Relaxed surfaces of Hf3FeN (Cmcm)

Miller indices refer to the conventional cell with roughly a = 3.2 Å, b = 11.2 Å, c = 8.6 Å. A slab's termination, or an adsorbate's site, needn't be the most stable one. Unless it was free, the lattice is the bulk crystal's, which may come from another functional.

A (130) slab (10 Fe, 30 Hf and 10 N atoms), relaxed in r2SCAN:
50
Lattice="7.4209 0 0 0 8.5722 0 0 0 25.9331" pbc="T T F"
Fe 2.143 6.429 7.452
Hf 4.775 6.429 7.76
Hf 7.406 4.789 7.943
Hf 7.406 8.069 7.943
N 5.249 0.01 8.076
N 5.249 4.276 8.076
Hf 3.102 0.468 8.361
Hf 3.102 3.818 8.361
Fe 0.966 2.143 8.593
Hf 5.772 2.143 8.555
Fe 7.394 6.429 9.872
Hf 2.615 6.429 10.043
Hf 5.328 4.824 10.35
Hf 5.328 8.035 10.35
N 3.11 0.011 10.495
N 3.11 4.275 10.495
Hf 0.895 0.545 10.749
Hf 0.895 3.741 10.749
Hf 3.622 2.143 10.97
Fe 6.221 2.143 11.073
Fe 5.244 6.429 12.421
Hf 0.415 6.429 12.498
Hf 3.13 4.816 12.719
Hf 3.13 8.043 12.719
N 0.955 0 12.966
N 0.955 4.286 12.966
Hf 6.201 0.53 13.214
Hf 6.201 3.756 13.214
Hf 1.495 2.143 13.435
Fe 4.087 2.143 13.512
Fe 3.11 6.429 14.86
Hf 5.709 6.429 14.963
Hf 1.015 4.831 15.184
Hf 1.015 8.027 15.184
N 6.221 4.297 15.438
N 6.221 8.561 15.438
Hf 4.002 0.538 15.583
Hf 4.002 3.749 15.583
Hf 6.716 2.143 15.89
Fe 1.936 2.143 16.06
Fe 0.944 6.429 17.34
Hf 3.559 6.429 17.378
Hf 6.229 4.754 17.572
Hf 6.229 8.105 17.572
N 4.081 4.296 17.857
N 4.081 8.562 17.857
Hf 1.925 0.503 17.99
Hf 1.925 3.783 17.99
Hf 4.556 2.143 18.173
Fe 7.188 2.143 18.481

A (023) slab (10 Fe, 30 Hf and 10 N atoms, net moment 2.2 μB), relaxed in r2SCAN with the first 16 atoms held:
50
Lattice="3.2654 0 0 1.6327 18.7933 0 0 0 27.0419" pbc="T T F"
N 1.633 12.928 11.913
Fe 3.265 9.542 12.586
Hf 1.633 0.685 12.863
Hf 1.633 4.439 12.972
Hf 3.265 14.02 13.066
N 3.265 6.012 13.185
Hf 1.633 16.797 13.303
Hf 1.633 7.586 13.398
Hf 1.633 11.339 13.507
Fe 3.265 2.483 13.784
N 3.265 17.889 14.456
Fe 1.633 14.503 15.129
Hf 3.265 5.646 15.405
Hf 3.265 9.4 15.514
Hf 3.265 0.188 15.609
N 1.633 10.973 15.728
Fe 1.633 18.388 7.476
Hf 3.265 9.739 7.851
Hf 3.265 4.122 8.045
Hf 3.265 13.246 7.956
N 1.633 14.842 8.04
Hf 1.633 6.929 8.326
Hf 3.265 16.326 8.347
Hf 1.633 1.458 8.488
Fe 1.633 11.357 8.793
N 3.265 8.022 9.298
Fe 1.633 4.603 9.862
Hf 1.633 14.479 10.326
Hf 1.633 18.268 10.393
Hf 1.633 9.08 10.536
N 1.633 1.08 10.638
Hf 3.265 11.826 10.771
Hf 3.265 2.653 10.855
Hf 3.265 6.398 10.966
Fe 3.265 16.33 11.185
Hf 1.633 2.943 15.834
Hf 3.265 12.56 15.954
Hf 3.265 16.336 16.033
Fe 1.633 7.372 16.449
N 3.265 4.008 17.075
Fe 1.633 0.675 17.575
Hf 1.633 10.602 17.941
Hf 1.633 14.513 18.019
Hf 1.633 5.081 18.052
N 3.265 15.999 18.322
Hf 1.633 17.581 18.412
Hf 3.265 2.292 18.525
Hf 3.265 8.011 18.619
Fe 3.265 12.543 18.962
N 1.633 9.047 19.245
